Relaxed structures from a DFT study of an O vacancy holding one H in amorphous In-Ga-Zn oxide (In:Ga:Zn = 2:1:3)

They can include metastable forms and reference structures, such as a clean host or a free molecule. Learned potentials proposed many of the starting structures, and made any amorphous part.

A periodic cell (Ga12HIn24O89Zn36, charge +1), relaxed in r2SCAN:
162
Lattice="12.6329 0 0 0 12.6329 0 0 0 12.6329" pbc="T T T"
Ga 8.951 4.47 0.147
Zn 8.509 9.46 0.144
In 1.796 8.418 0.351
O 3.46 2.126 0.508
Ga 0.718 5.097 0.505
Zn 4.19 5.713 0.46
Zn 10.927 7.045 0.466
Zn 11.48 9.907 0.477
Zn 1.482 1.795 0.609
O 1.637 10.84 0.642
O 2.27 6.152 0.817
O 8.37 11.311 0.785
Zn 10.809 0.663 0.931
O 12.137 2.016 0.938
O 5.49 7.134 0.864
O 5.535 10.308 0.994
O 6.268 1.062 1.174
O 12.502 8.415 1.234
Zn 3.545 10.811 1.265
O 5.103 4.248 1.616
In 7.507 6.869 1.719
O 11.211 11.491 1.684
O 9.459 3.79 1.782
In 7.938 2.223 1.877
O 7.846 8.867 1.967
O 2.93 8.978 2.032
O 0.346 4.46 2.238
Zn 0.652 11.704 2.173
Zn 3.838 2.725 2.306
O 10.456 6.393 2.263
Ga 9.379 11.579 2.335
O 1.51 0.835 2.442
O 9.401 0.834 2.436
Zn 4.575 8.049 2.35
Ga 6.664 10.233 2.569
Zn 5.622 0.031 2.794
Zn 0.356 2.438 2.842
Zn 2.159 5.629 2.834
Zn 11.822 7.616 2.907
O 3.838 11.662 3.045
In 10.964 4.554 3.243
O 6.929 5.762 3.314
O 4.03 6.512 3.347
Ga 5.106 5.017 3.357
O 3.199 4.09 3.548
Zn 1.558 8.921 3.468
O 4.758 1.568 3.595
O 1.021 7.044 3.597
O 5.488 9.162 3.697
O 0.797 10.636 3.756
O 7.568 2.526 3.903
O 11.459 2.367 4.04
O 9.592 10.962 4.021
In 2.902 0.707 4.173
O 11.341 8.589 4.442
In 9.493 1.796 4.512
H 6.42 11.754 4.512
O 1.559 2.348 4.662
In 3.936 10.333 4.692
In 11.595 10.659 4.75
In 7.667 4.532 4.867
O 9.63 4.096 4.962
O 5.569 4.333 5.03
O 12 5.229 5.062
Zn 3.691 7.045 5.16
Zn 9.684 8.253 5.17
O 2.676 8.735 5.222
Zn 5.785 2.246 5.254
Ga 0.686 6.412 5.312
Ga 2.674 3.72 5.396
Zn 6.302 8.516 5.377
O 6.588 12.161 5.386
O 2.416 5.659 5.736
O 8.065 8.985 5.715
O 3.316 12.028 5.818
In 0.004 1.755 5.859
In 8.521 11.058 5.922
O 12.361 12.331 5.886
O 9.428 0.401 6.009
O 3.929 2.438 5.993
O 5.234 7.173 6.308
O 5.081 9.823 6.456
O 7.162 2.394 6.719
In 10.678 4.945 6.69
Zn 5.511 5.322 6.736
O 10.054 7.014 6.723
O 0.443 7.538 6.723
O 10.561 10.245 6.661
Zn 1.554 11.889 6.81
O 7.507 5.461 6.866
Ga 1.916 8.623 6.955
O 11.649 3.039 7.052
In 5.34 11.732 7.17
O 1.945 3.772 7.332
Zn 11.372 8.441 7.328
Zn 11.078 12.032 7.435
Zn 8.227 0.897 7.548
O 1.254 10.175 7.503
O 1.496 1.024 7.568
Zn 8.382 7.159 7.66
O 7.418 11.605 7.805
In 3.311 2.145 7.911
Zn 2.692 5.551 7.881
O 3.025 7.707 8.133
In 5.066 8.363 8.137
In 7.498 3.795 8.249
O 4.529 4.6 8.246
O 9.558 3.998 8.334
O 4.908 0.667 8.438
Zn 0.355 3.797 8.397
Zn 10.576 2.312 8.525
O 9.896 0.548 8.637
O 7.145 8.288 8.623
O 11.878 5.375 8.798
O 12.236 11.945 9.078
O 11.883 8.527 9.228
Zn 0.436 10.129 9.291
O 5.033 10.239 9.256
Zn 0.763 0.912 9.4
O 7.666 2.015 9.449
In 7.359 10.282 9.537
Ga 6.241 0.873 9.716
O 12.21 2.478 9.684
O 9.325 6.937 9.71
Zn 10.154 5.193 9.794
O 2.093 5.672 9.79
O 2.662 2.316 9.857
O 6.931 5.002 9.922
Ga 5.092 5.2 9.896
O 5.025 7.049 10.019
O 9.373 10.337 10.017
In 0.171 6.716 10.08
O 2.062 10.962 10.217
Zn 3.057 7.493 10.261
Zn 10.241 8.644 10.299
In 10.509 12.024 10.357
In 7.411 7.006 10.546
Ga 3.789 10.47 10.619
O 7.001 12.09 10.64
Zn 2.465 4.025 10.76
O 5.305 1.743 10.998
Zn 8.726 2.182 11.04
O 1.345 8.123 10.999
In 3.389 0.99 11.29
O 9.977 3.906 11.319
O 7.161 8.932 11.406
O 1.266 0.69 11.538
O 4.351 4.548 11.479
O 11.938 10.953 11.558
O 10.207 1.064 11.682
In 11.78 2.778 11.663
O 3.7 8.941 11.685
Ga 1.036 11.499 11.675
O 4.235 11.808 11.873
O 12.093 5.908 12.034
O 1.12 3.617 12.113
O 10.172 8.623 12.3
Zn 5.481 8.726 12.344
O 7.641 3.084 12.537
O 8.244 6.14 12.55
In 5.491 2.981 12.582
In 6.408 11.976 12.596

A periodic cell (Ga12HIn24O89Zn36, charge +1), relaxed in HSE06:
162
Lattice="12.6329 0 0 0 12.6329 0 0 0 12.6329" pbc="T T T"
Ga 8.942 4.475 0.159
Zn 8.498 9.447 0.157
In 1.782 8.409 0.356
O 3.459 2.138 0.503
Ga 0.716 5.084 0.51
Zn 4.178 5.7 0.46
Zn 10.965 7.068 0.48
Zn 11.481 9.919 0.461
Zn 1.476 1.791 0.58
O 1.634 10.844 0.636
O 2.262 6.135 0.83
O 8.352 11.299 0.806
Zn 10.802 0.664 0.899
O 12.135 2.014 0.903
O 5.45 7.144 0.867
O 5.528 10.318 0.981
O 6.274 1.066 1.179
O 12.501 8.429 1.243
Zn 3.538 10.797 1.267
O 5.096 4.24 1.617
In 7.439 6.868 1.699
O 11.201 11.505 1.662
O 9.453 3.794 1.785
In 7.938 2.226 1.878
O 7.807 8.847 1.963
O 2.906 8.966 2.02
O 0.344 4.439 2.236
Zn 0.639 11.698 2.164
Zn 3.844 2.721 2.313
O 10.508 6.377 2.262
Ga 9.384 11.594 2.329
O 1.496 0.843 2.427
O 9.401 0.846 2.419
Zn 4.547 8.05 2.368
Ga 6.648 10.23 2.566
Zn 5.624 0.033 2.806
Zn 0.338 2.426 2.832
Zn 2.159 5.626 2.844
Zn 11.831 7.619 2.931
O 3.824 11.648 3.044
In 10.969 4.558 3.239
O 6.931 5.741 3.29
Ga 5.103 5.012 3.357
O 4.034 6.504 3.363
Zn 1.56 8.93 3.483
O 4.731 1.554 3.612
O 3.198 4.085 3.561
O 1.03 7.044 3.619
O 5.466 9.17 3.701
O 0.767 10.638 3.75
O 7.585 2.524 3.897
O 11.458 2.37 4.047
O 9.609 10.986 4.013
In 2.879 0.676 4.137
In 9.499 1.792 4.493
O 11.333 8.6 4.452
H 6.42 11.733 4.538
O 1.579 2.317 4.682
In 3.945 10.35 4.707
In 7.671 4.526 4.846
In 11.587 10.659 4.756
O 9.629 4.107 4.944
O 5.588 4.336 5.02
O 11.992 5.241 5.065
Zn 3.687 7.048 5.173
Zn 9.681 8.254 5.195
O 2.688 8.751 5.226
Zn 5.777 2.253 5.274
Ga 0.695 6.401 5.325
Ga 2.684 3.705 5.406
Zn 6.296 8.541 5.384
O 6.584 12.143 5.404
O 2.42 5.649 5.748
O 8.06 9.025 5.672
O 3.282 12.036 5.789
In 0.009 1.759 5.857
In 8.531 11.069 5.907
O 12.349 12.348 5.879
O 9.413 0.409 5.984
O 3.953 2.477 6.038
O 5.24 7.189 6.314
O 5.067 9.84 6.469
O 7.167 2.397 6.729
In 10.664 4.936 6.668
Zn 5.534 5.336 6.724
O 10.056 7.007 6.733
O 0.467 7.534 6.726
O 10.56 10.244 6.654
Zn 1.543 11.885 6.792
O 7.524 5.444 6.852
O 11.653 3.043 7.037
Ga 1.928 8.63 6.957
In 5.376 11.717 7.2
O 1.941 3.756 7.334
Zn 11.394 8.422 7.337
Zn 11.079 12.025 7.429
Zn 8.232 0.891 7.538
O 1.233 10.17 7.487
O 1.49 1.009 7.587
Zn 8.391 7.123 7.696
O 7.438 11.594 7.812
In 3.288 2.113 7.909
Zn 2.706 5.531 7.886
O 3.043 7.742 8.142
In 5.078 8.368 8.143
In 7.513 3.788 8.242
O 4.541 4.65 8.239
O 9.567 4.004 8.322
O 4.922 0.653 8.439
Zn 0.346 3.801 8.391
Zn 10.59 2.315 8.517
O 9.904 0.554 8.62
O 7.149 8.298 8.619
O 11.885 5.377 8.824
O 12.222 11.938 9.078
O 11.887 8.511 9.245
Zn 0.43 10.129 9.279
O 5.046 10.237 9.256
Zn 0.752 0.898 9.409
O 7.664 2.015 9.452
In 7.368 10.281 9.545
Ga 6.245 0.87 9.725
O 12.212 2.476 9.688
O 9.308 6.936 9.717
Zn 10.154 5.195 9.79
O 2.101 5.675 9.786
O 2.711 2.322 9.86
O 6.94 5.013 9.891
Ga 5.104 5.213 9.89
O 5.047 7.057 10.028
O 9.371 10.348 10.027
In 0.185 6.705 10.095
O 2.059 10.939 10.211
Zn 3.063 7.505 10.252
Zn 10.238 8.649 10.306
In 10.507 12.029 10.343
In 7.402 7.008 10.543
Ga 3.793 10.477 10.61
O 6.989 12.08 10.651
Zn 2.478 4.027 10.76
O 5.328 1.732 11.022
O 1.349 8.095 11.024
Zn 8.713 2.193 11.051
In 3.409 1.002 11.295
O 9.974 3.916 11.334
O 7.16 8.918 11.405
O 1.298 0.677 11.514
O 4.374 4.551 11.472
O 11.943 10.978 11.554
O 10.199 1.063 11.654
In 11.77 2.792 11.651
O 3.697 8.951 11.668
Ga 1.049 11.492 11.664
O 4.235 11.818 11.851
O 12.105 5.911 12.041
O 1.11 3.621 12.096
O 10.171 8.626 12.308
Zn 5.472 8.733 12.338
In 5.491 2.985 12.585
O 7.635 3.089 12.553
O 8.202 6.127 12.56
In 6.404 11.984 12.604

A periodic cell (Ga12HIn24O89Zn36, charge +1), relaxed in r2SCAN:
162
Lattice="12.6329 0 0 0 12.6329 0 0 0 12.6329" pbc="T T T"
O 8.344 6.226 0.011
Ga 8.94 4.514 0.147
Zn 8.494 9.511 0.139
Zn 4.131 5.748 0.397
Zn 11.017 7.158 0.352
In 1.793 8.471 0.365
O 3.421 2.099 0.528
Ga 0.666 5.109 0.501
Zn 11.412 10.013 0.546
Zn 1.449 1.793 0.635
O 1.672 10.848 0.653
O 2.2 6.171 0.821
O 5.373 7.137 0.767
O 8.362 11.368 0.768
Zn 10.752 0.572 1.007
O 12.091 1.968 0.98
O 5.581 10.345 1.048
O 6.269 1.098 1.202
O 12.474 8.452 1.213
Zn 3.572 10.832 1.304
O 4.95 4.232 1.59
O 9.414 3.913 1.843
O 11.327 11.526 1.753
In 7.886 2.343 1.932
O 7.958 8.82 1.952
In 8.296 6.8 2.091
O 2.959 8.997 2.053
O 0.266 4.471 2.232
O 10.458 6.467 2.165
Zn 0.629 11.712 2.189
Zn 3.734 2.747 2.325
Zn 4.582 7.966 2.289
O 1.526 0.837 2.48
O 9.325 0.907 2.466
Ga 6.638 9.937 2.546
Ga 8.904 11.715 2.544
Zn 0.31 2.406 2.849
Zn 2.143 5.658 2.825
Zn 5.657 0.175 2.886
Zn 11.816 7.728 2.907
O 6.934 5.619 3.066
O 3.935 11.691 3.081
In 10.971 4.57 3.281
Ga 5.125 5.051 3.271
O 7.1 11.559 3.315
O 4.007 6.507 3.365
Zn 1.609 8.924 3.493
O 3.115 4.109 3.559
O 0.996 7.069 3.591
O 4.714 1.647 3.666
O 5.49 9.07 3.721
O 0.861 10.642 3.798
O 7.508 2.61 3.957
O 9.658 10.939 4
O 11.438 2.385 4.067
In 2.891 0.704 4.193
H 8.797 6.694 4.19
In 9.447 1.869 4.538
O 11.287 8.549 4.509
O 1.554 2.336 4.702
In 3.97 10.337 4.685
In 11.607 10.626 4.694
In 7.703 4.752 4.812
O 9.609 4.074 5.008
O 5.588 4.467 4.994
Zn 9.58 7.86 5.021
O 11.964 5.271 5.078
Zn 3.701 7.033 5.173
O 2.713 8.747 5.241
Zn 5.758 2.447 5.275
Ga 0.658 6.456 5.313
Ga 2.628 3.765 5.397
Zn 6.35 8.535 5.444
O 2.379 5.69 5.754
O 8.126 8.941 5.763
O 9.191 0.371 5.902
In 12.618 1.768 5.879
In 8.662 10.934 5.906
O 3.359 12.04 5.863
O 12.34 12.342 5.878
O 3.931 2.581 6.05
O 5.239 7.197 6.327
O 5.127 9.87 6.42
In 10.663 4.949 6.735
O 0.442 7.591 6.72
O 10.622 10.283 6.676
O 7.041 2.368 6.812
Zn 5.5 5.33 6.751
O 10.065 7 6.806
Zn 1.524 11.916 6.806
O 7.497 5.481 6.892
Ga 1.927 8.646 6.962
O 11.607 3.029 7.074
Zn 11.34 8.469 7.272
O 1.885 3.812 7.367
In 5.069 11.632 7.442
Zn 8.135 0.856 7.504
Zn 11.123 12.019 7.46
O 1.494 1.047 7.571
O 1.368 10.217 7.568
O 7.254 11.605 7.588
Zn 8.388 7.185 7.718
In 3.278 2.219 7.935
Zn 2.66 5.574 7.902
O 3.017 7.708 8.142
In 5.062 8.319 8.165
In 7.485 3.813 8.272
O 4.515 4.636 8.267
Zn 0.306 3.785 8.439
O 9.54 4.003 8.38
O 4.824 0.704 8.535
Zn 10.518 2.294 8.539
O 9.847 0.517 8.562
O 7.127 8.324 8.64
O 11.86 5.383 8.81
O 12.242 11.975 9.093
O 11.884 8.558 9.198
O 4.934 10.269 9.21
Zn 0.444 10.148 9.312
Zn 0.777 0.933 9.419
O 7.661 2.047 9.501
In 7.365 10.3 9.478
Ga 6.228 0.926 9.738
O 12.155 2.452 9.704
Zn 10.154 5.207 9.832
O 2.074 5.696 9.818
O 9.316 6.96 9.761
O 2.625 2.318 9.886
Ga 5.089 5.235 9.917
O 9.38 10.376 9.889
O 6.929 5.048 9.963
O 5 7.081 10.039
In 0.17 6.758 10.05
O 2.05 11.04 10.244
Zn 3.043 7.512 10.292
Zn 10.248 8.695 10.273
In 10.501 12.051 10.349
O 6.955 12.075 10.585
In 7.448 7.015 10.692
Ga 3.752 10.502 10.655
Zn 2.419 4.037 10.782
O 1.332 8.169 11.004
O 5.306 1.717 11.072
Zn 8.709 2.207 11.096
In 3.37 0.987 11.313
O 9.974 3.899 11.353
O 7.15 9.005 11.389
O 4.311 4.533 11.455
O 11.919 10.954 11.547
O 1.237 0.708 11.568
O 10.169 1.044 11.709
In 11.752 2.716 11.7
O 3.693 8.983 11.691
Ga 1.004 11.518 11.715
O 4.257 11.815 11.907
O 12.086 5.927 11.982
O 1.073 3.61 12.137
Zn 5.483 8.717 12.347
O 10.168 8.721 12.271
In 5.453 3.001 12.613
O 7.619 3.143 12.575
In 6.422 12.018 12.595

A periodic cell (Ga12HIn24O89Zn36, charge +1), relaxed in HSE06:
162
Lattice="12.6329 0 0 0 12.6329 0 0 0 12.6329" pbc="T T T"
O 8.336 6.214 0.029
Zn 8.483 9.509 0.139
Ga 8.942 4.51 0.167
Zn 4.127 5.741 0.406
Zn 11.034 7.172 0.363
In 1.781 8.465 0.37
O 3.425 2.12 0.53
Ga 0.658 5.096 0.508
Zn 11.419 10.017 0.53
Zn 1.449 1.789 0.608
O 1.664 10.848 0.646
O 2.192 6.147 0.836
O 5.346 7.145 0.777
O 8.341 11.366 0.771
O 12.09 1.952 0.94
Zn 10.738 0.564 0.974
O 5.579 10.352 1.038
O 6.275 1.093 1.212
O 12.475 8.457 1.223
Zn 3.565 10.815 1.3
O 4.963 4.225 1.605
O 11.315 11.531 1.731
O 9.423 3.9 1.847
In 7.886 2.339 1.933
O 7.941 8.815 1.951
O 2.935 8.985 2.044
In 8.313 6.814 2.099
O 0.227 4.449 2.222
O 10.456 6.467 2.168
Zn 0.612 11.708 2.18
Zn 3.745 2.757 2.346
Zn 4.566 7.974 2.304
O 1.511 0.849 2.467
O 9.32 0.91 2.453
Ga 6.631 9.946 2.537
Ga 8.898 11.721 2.539
Zn 0.271 2.389 2.824
Zn 2.154 5.663 2.833
Zn 5.648 0.175 2.888
Zn 11.816 7.719 2.921
O 6.972 5.616 3.061
O 3.925 11.677 3.079
In 10.963 4.576 3.283
Ga 5.169 5.075 3.257
O 7.1 11.559 3.307
O 4.026 6.498 3.377
Zn 1.606 8.93 3.505
O 3.079 4.103 3.567
O 0.999 7.066 3.604
O 4.689 1.63 3.689
O 5.479 9.093 3.716
O 0.834 10.644 3.793
O 7.522 2.607 3.948
O 9.674 10.971 3.993
O 11.437 2.377 4.077
In 2.869 0.674 4.161
H 8.814 6.678 4.185
In 9.45 1.861 4.519
O 11.279 8.561 4.507
O 1.58 2.291 4.743
In 3.976 10.35 4.698
In 11.601 10.625 4.701
In 7.715 4.739 4.808
O 9.613 4.067 4.998
O 5.61 4.476 4.972
Zn 9.575 7.872 5.037
O 11.948 5.286 5.075
Zn 3.696 7.032 5.183
O 2.722 8.759 5.24
Zn 5.754 2.456 5.287
Ga 0.662 6.444 5.319
Ga 2.635 3.752 5.403
Zn 6.34 8.558 5.447
O 8.117 8.982 5.704
O 2.377 5.684 5.763
O 3.343 12.047 5.843
O 9.17 0.375 5.876
In 12.617 1.77 5.875
In 8.673 10.944 5.889
O 12.333 12.356 5.878
O 3.963 2.644 6.101
O 5.241 7.212 6.333
O 5.118 9.894 6.422
In 10.653 4.943 6.719
Zn 5.514 5.339 6.734
O 0.454 7.591 6.71
O 10.617 10.284 6.668
O 7.051 2.377 6.819
O 10.059 6.991 6.816
Zn 1.524 11.917 6.791
O 7.506 5.46 6.887
Ga 1.932 8.65 6.959
O 11.614 3.036 7.062
Zn 11.351 8.453 7.275
O 1.883 3.804 7.374
Zn 8.135 0.851 7.49
O 1.339 10.213 7.542
In 5.091 11.625 7.465
Zn 11.124 12.015 7.455
O 1.496 1.031 7.602
O 7.261 11.599 7.59
Zn 8.389 7.147 7.756
In 3.256 2.198 7.934
Zn 2.677 5.558 7.91
O 3.027 7.736 8.145
In 5.07 8.318 8.174
In 7.496 3.806 8.272
O 4.53 4.689 8.267
Zn 0.299 3.791 8.435
O 9.546 4.005 8.37
O 9.851 0.525 8.547
O 4.837 0.699 8.533
Zn 10.534 2.297 8.531
O 7.128 8.348 8.615
O 11.864 5.386 8.832
O 12.226 11.969 9.093
O 11.888 8.54 9.211
O 4.929 10.266 9.207
Zn 0.435 10.148 9.291
Zn 0.77 0.917 9.432
O 7.649 2.049 9.509
In 7.374 10.294 9.476
Ga 6.228 0.919 9.747
O 12.16 2.449 9.71
Zn 10.155 5.205 9.828
O 2.078 5.698 9.818
O 9.302 6.958 9.766
O 2.687 2.332 9.896
O 6.94 5.062 9.948
Ga 5.102 5.256 9.915
O 9.375 10.388 9.904
O 5.014 7.095 10.046
In 0.179 6.745 10.067
O 2.038 11.004 10.238
Zn 3.043 7.52 10.285
Zn 10.248 8.703 10.277
In 10.498 12.056 10.335
Ga 3.748 10.504 10.649
O 6.934 12.053 10.586
In 7.461 7.001 10.721
Zn 2.436 4.041 10.789
O 1.333 8.136 11.033
O 5.341 1.685 11.117
Zn 8.694 2.218 11.107
In 3.392 1.002 11.326
O 9.97 3.902 11.367
O 7.151 8.977 11.384
O 1.273 0.692 11.543
O 4.34 4.54 11.457
O 11.918 10.978 11.542
O 10.16 1.044 11.681
In 11.74 2.724 11.689
O 3.688 8.992 11.684
Ga 1.012 11.509 11.703
O 4.247 11.82 11.891
O 12.09 5.93 11.994
O 1.061 3.613 12.124
Zn 5.474 8.71 12.34
O 10.165 8.722 12.275
In 5.452 3.008 12.618
O 7.613 3.148 12.596
In 6.411 12.026 12.594
